Relaxed surfaces of TlGeN2Pm3Ca3 (R-3m)

Miller indices refer to the conventional cell with roughly a = 6.9 Å, c = 16.8 Å. A slab's termination, or an adsorbate's site, needn't be the most stable one. Unless it was free, the lattice is the bulk crystal's, which may come from another functional.

A (01-12) slab (9 Ca, 3 Ge, 6 N, 9 Pm and 3 Tl atoms), relaxed in r2SCAN+rVV10 with the first 10 atoms held:
30
Lattice="6.872 0 0 0 6.9216 0 0 0 27.6963" pbc="T T F"
Pm 1.842 1.73 12.641
Ca 5.278 1.73 12.641
N 0.159 3.461 12.617
Pm 1.842 5.191 12.641
Ca 5.278 5.191 12.641
N 3.526 0 12.666
Ge 0.149 0 15.08
Pm 3.585 0 15.08
Ca 0.149 3.461 15.08
Tl 3.585 3.461 15.08
Ca 1.789 1.74 7.648
Ca 1.789 5.182 7.648
N 3.56 0 7.829
Pm 5.146 1.747 7.785
Pm 5.146 5.174 7.785
N 0.038 3.461 7.851
Tl 0.054 0 10.132
Ge 3.546 3.461 10.14
Ca 3.477 0 10.19
Pm 0.146 3.461 10.172
Ca 1.855 1.72 17.437
Ca 1.855 5.202 17.437
N 3.585 0 17.496
Pm 5.257 1.749 17.612
Pm 5.257 5.172 17.612
N 0.17 3.461 17.679
Ge 3.556 3.461 19.438
Tl 0.109 0 19.731
Pm 0.39 3.461 19.94
Ca 3.448 0 19.987

A (10-14) slab (9 Ca, 3 Ge, 6 N, 9 Pm and 3 Tl atoms), relaxed in r2SCAN+rVV10 with the first 14 atoms held:
30
Lattice="6.9216 0 0 0 9.7536 0 0 0 25.7875" pbc="T T F"
Pm 1.73 2.386 11.176
Pm 5.191 2.386 11.176
Ca 1.73 7.263 11.176
Ca 5.191 7.263 11.176
N 3.461 2.344 12.859
Ge 0 4.807 12.894
Ca 3.461 4.807 12.894
N 3.461 7.27 12.929
Tl 0 9.684 12.894
Pm 3.461 9.684 12.894
Ca 1.73 2.351 14.612
Ca 5.191 2.351 14.612
Pm 1.73 7.228 14.612
Pm 5.191 7.228 14.612
Ca 4.706 2.288 8.023
Pm 4.586 7.435 8.088
Pm 0.065 4.85 9.22
N 6.465 7.253 9.203
Ca 0.163 9.686 9.274
N 6.671 2.464 9.38
Tl 3.461 4.83 9.545
Ge 3.521 9.739 9.73
Ge 3.521 9.628 16.057
Tl 3.461 4.784 16.243
N 6.671 7.149 16.408
Ca 0.163 9.681 16.514
N 6.465 2.36 16.584
Pm 0.065 4.764 16.567
Pm 4.586 2.178 17.699
Ca 4.706 7.325 17.764

A (11-20) slab (9 Ca, 3 Ge, 6 N, 9 Pm and 3 Tl atoms), relaxed in r2SCAN+rVV10 with the first 14 atoms held:
30
Lattice="6.872 0 0 -0.0995 9.7531 0 0 0 25.8624" pbc="T T F"
Ca 1.693 2.438 11.201
Pm 5.129 2.438 11.201
Pm 1.643 7.315 11.201
Ca 5.079 7.315 11.201
Tl 0 0 12.931
Ca 3.436 0 12.931
N 3.446 2.463 12.931
Ge -0.05 4.877 12.931
Pm 3.386 4.877 12.931
N 3.327 7.29 12.931
Ca 1.693 2.438 14.662
Pm 5.129 2.438 14.662
Pm 1.643 7.315 14.662
Ca 5.079 7.315 14.662
Pm 4.55 2.235 8.006
Ca 4.593 7.457 8.133
N 6.381 2.346 9.213
Ca 0.002 4.926 9.234
Pm 0.174 9.714 9.253
N 6.592 7.447 9.441
Tl 3.419 4.823 9.604
Ge 3.423 0.022 9.721
Ge 3.423 0.022 16.142
Tl 3.419 4.823 16.259
N 6.592 7.447 16.422
N 6.381 2.346 16.65
Ca 0.002 4.926 16.628
Pm 0.174 9.714 16.609
Ca 4.593 7.457 17.729
Pm 4.55 2.235 17.856

A (12-32) slab (15 Ca, 5 Ge, 10 N, 15 Pm and 5 Tl atoms), relaxed in r2SCAN+rVV10 with the first 14 atoms held:
50
Lattice="9.7536 0 0 -4.7716 10.873 0 0 0 26.4161" pbc="T T F"
Pm 2.456 3.281 12.114
Ca 7.333 3.281 12.114
Tl 0.07 8.717 12.114
Ge 4.947 8.717 12.114
Ca 2.421 0.024 13.208
Pm 7.298 0.024 13.208
N 2.498 5.427 13.219
Ca 0.035 5.46 13.208
Pm 4.912 5.46 13.208
N 7.326 5.493 13.197
Tl 0 2.203 14.302
Ge 4.877 2.203 14.302
Pm -2.386 7.64 14.302
Ca 2.491 7.64 14.302
Tl 9.735 0.011 8.065
Pm 0.305 6.697 8.34
Ca 4.529 7.464 8.598
Pm 2.236 2.426 8.912
Ca 7.519 2.542 8.93
N 2.29 7.663 8.987
N -1.546 7.586 9.057
Ca -2.057 9.707 9.614
Pm 2.196 9.789 9.696
Tl 4.849 4.329 10.025
Ge 0.078 4.241 10.227
N 2.436 1.22 10.813
Pm -2.329 6.427 10.787
Pm -0.034 0.879 11.045
N 7.332 1.108 11.026
Ca 2.449 6.547 11.025
Ca 4.88 1.249 11.117
Ca 4.938 9.892 15.211
Pm 2.336 4.305 15.325
Ca 7.484 4.36 15.329
N 2.464 9.855 15.412
Pm 0.08 9.729 15.454
N -2.371 9.786 15.553
Ge 0.119 6.658 16.412
Ca 2.422 1.179 16.511
Pm 7.316 1.201 16.473
Tl 4.934 6.542 16.537
Ca 4.944 3.41 17.508
N 7.447 3.379 17.501
Ca 2.813 8.866 17.548
N 2.384 3.558 17.588
Pm -2.774 8.922 17.616
Pm -0.044 2.925 18
Ge 9.683 0.053 18.081
Ca -2.114 5.472 18.405
Pm 2.144 5.53 18.451
